Relaxed surfaces of Cs3GaS3 (C2/m)

Miller indices refer to the conventional cell with roughly a = 9.2 Å, b = 13.7 Å, c = 8.1 Å, beta = 105.1°. A slab's termination, or an adsorbate's site, needn't be the most stable one. Unless it was free, the lattice is the bulk crystal's, which may come from another functional.

A (11-1) slab (12 Cs, 4 Ga and 12 S atoms), relaxed in r2SCAN:
28
Lattice="8.232 0 0 3.9422 9.8489 0 0 0 26.4578" pbc="T T F"
Cs 7.796 1.234 8.364
Cs 7.725 9.196 8.423
S 5.79 4.175 8.624
Cs 2.29 5.527 8.554
S 4.672 7.877 9.285
S 2.456 2.376 9.548
Ga 5.785 6.04 10.045
Ga 4.536 3 10.214
S 7.831 6.661 10.809
S 5.594 1.143 10.987
S 4.528 4.858 11.689
Cs 8.008 3.408 11.839
Cs 6.381 9.7 11.874
Cs 10.751 7.957 12.116
Cs 6.564 6.424 14.341
Cs 5.364 1.125 14.618
Cs 2.702 4.681 14.583
S 4.554 9.523 14.769
S 7.778 3.39 15.471
S 9.483 7.72 15.649
Ga 8.837 1.533 16.243
Ga 11.53 8.341 16.413
S 2.684 2.156 16.91
S 4.411 6.505 17.172
S 7.582 0.357 17.834
Cs 6.792 8.854 17.903
Cs 9.59 5.186 18.035
Cs 5.577 3.298 18.093

A (10-1) slab (24 Cs, 8 Ga and 24 S atoms), relaxed in r2SCAN:
56
Lattice="10.6085 0 0 0 13.654 0 0 0 30.3976" pbc="T T F"
Cs 5.349 0 8.295
S 10.515 0 8.56
Cs 10.489 3.353 9.872
Cs 10.489 10.301 9.872
Ga 1.644 0 10.098
S 2.957 1.863 10.113
S 2.957 11.791 10.113
Cs 5.448 4.221 10.15
Cs 5.448 9.433 10.15
Ga 8.964 0 10.287
S 7.611 1.817 10.364
S 7.611 11.837 10.364
Cs 2.252 6.827 11.516
S 7.495 6.827 11.585
S 0.086 0 11.927
Cs 5.238 0 12.078
S 10.538 4.986 13.215
Ga 9.219 6.827 13.205
S 10.538 8.668 13.215
S 4.619 4.983 13.403
Ga 5.945 6.827 13.367
S 4.619 8.671 13.403
Cs 2.197 2.428 13.508
Cs 2.197 11.226 13.508
Cs 7.611 3.304 13.599
Cs 7.611 10.35 13.599
S 7.66 6.827 14.983
Cs 9.788 0 15.189
Cs 2.252 6.827 15.208
S 4.38 0 15.415
Cs 4.429 3.523 16.798
Cs 4.429 10.13 16.798
Cs 9.843 4.399 16.89
Cs 9.843 9.255 16.89
Ga 6.095 0 17.03
S 7.421 1.844 16.995
S 7.421 11.81 16.995
Ga 2.821 0 17.193
S 1.502 1.841 17.182
S 1.502 11.813 17.182
Cs 6.801 6.827 18.32
S 1.346 6.827 18.47
S 4.545 0 18.813
Cs 9.788 0 18.882
S 4.429 5.01 20.034
S 4.429 8.644 20.034
Ga 3.076 6.827 20.111
Cs 6.592 2.606 20.247
Cs 6.592 11.048 20.247
S 9.083 4.964 20.284
Ga 10.396 6.827 20.299
S 9.083 8.69 20.284
Cs 1.551 3.474 20.525
Cs 1.551 10.18 20.525
S 1.525 6.827 21.838
Cs 6.69 6.827 22.103

A (11-2) slab (18 Cs, 6 Ga and 18 S atoms), relaxed in r2SCAN:
42
Lattice="8.232 0 0 0.8507 15.6361 0 0 0 27.3993" pbc="T T F"
Cs 7.852 11.333 8.173
S 4.677 10.046 8.612
Cs 3.512 13.301 8.764
Cs 7.715 4.847 8.901
Ga 5.613 8.133 9.094
S 4.57 6.258 9.495
S 7.763 8.179 9.584
S 0.677 0.283 10.12
S 6.417 13.906 10.252
Cs 5.235 1.54 10.664
Cs 2.459 8.926 11.063
Ga 8.476 14.231 11.131
S 1.309 12.22 11.198
Cs 6.389 10.816 11.679
S 7.799 3.425 12.086
Cs 2.748 4.973 12.065
Ga 0.653 1.43 12.158
Cs 6.549 6.613 12.644
Cs 3.688 13.956 12.841
S 2.666 1.681 13.174
S 8.44 15.378 13.207
S 1.276 7.377 14.225
S 4.585 9.317 14.192
Cs 1.105 10.738 14.558
Cs 5.626 2.445 14.755
Ga 3.289 7.628 15.242
Cs 1.194 4.085 15.335
S 4.375 5.634 15.313
Cs 6.636 13.879 15.72
S 3.484 12.475 16.201
Cs 1.483 0.132 16.336
Ga 4.549 10.464 16.268
Cs 6.939 7.518 16.736
S 6.608 10.789 17.147
S 3.265 8.775 17.279
S 4.411 0.879 17.815
S 7.604 2.801 17.904
Ga 6.562 0.926 18.306
Cs 4.459 4.212 18.498
Cs 1.281 11.393 18.635
S 8.348 14.648 18.788
Cs 5.173 13.362 19.227

A (001) slab (12 Cs, 4 Ga and 12 S atoms), relaxed in r2SCAN:
28
Lattice="8.232 0 0 -3.0915 7.6295 0 0 0 32.2251" pbc="T T F"
Cs -0.868 5.438 8.19
S 4.408 6.639 9.385
Ga 0.421 0.788 9.875
S 2.558 0.502 10.293
S -0.47 2.741 10.327
Cs 2.856 3.949 10.758
Cs 5.49 0.449 12.016
Cs -1.705 5.339 12.279
Cs 1.174 1.832 13.45
S 1.289 5.212 13.938
S 4.336 3.128 13.963
Ga 3.301 4.901 14.916
S 4.616 6.868 14.942
Cs 4.145 0.192 16.075
Cs -1.402 3.881 16.15
S 3.269 4.834 17.283
Ga 4.584 6.801 17.309
S 6.64 0.944 18.262
S -1.637 6.49 18.288
Cs 1.57 2.24 18.775
Cs 1.358 6.362 19.946
Cs 5.486 3.623 20.209
Cs 8.12 0.124 21.467
S 3.214 1.332 21.899
S 0.186 3.57 21.933
Ga 2.322 3.284 22.35
S 3.477 5.063 22.84
Cs 0.52 6.264 24.035
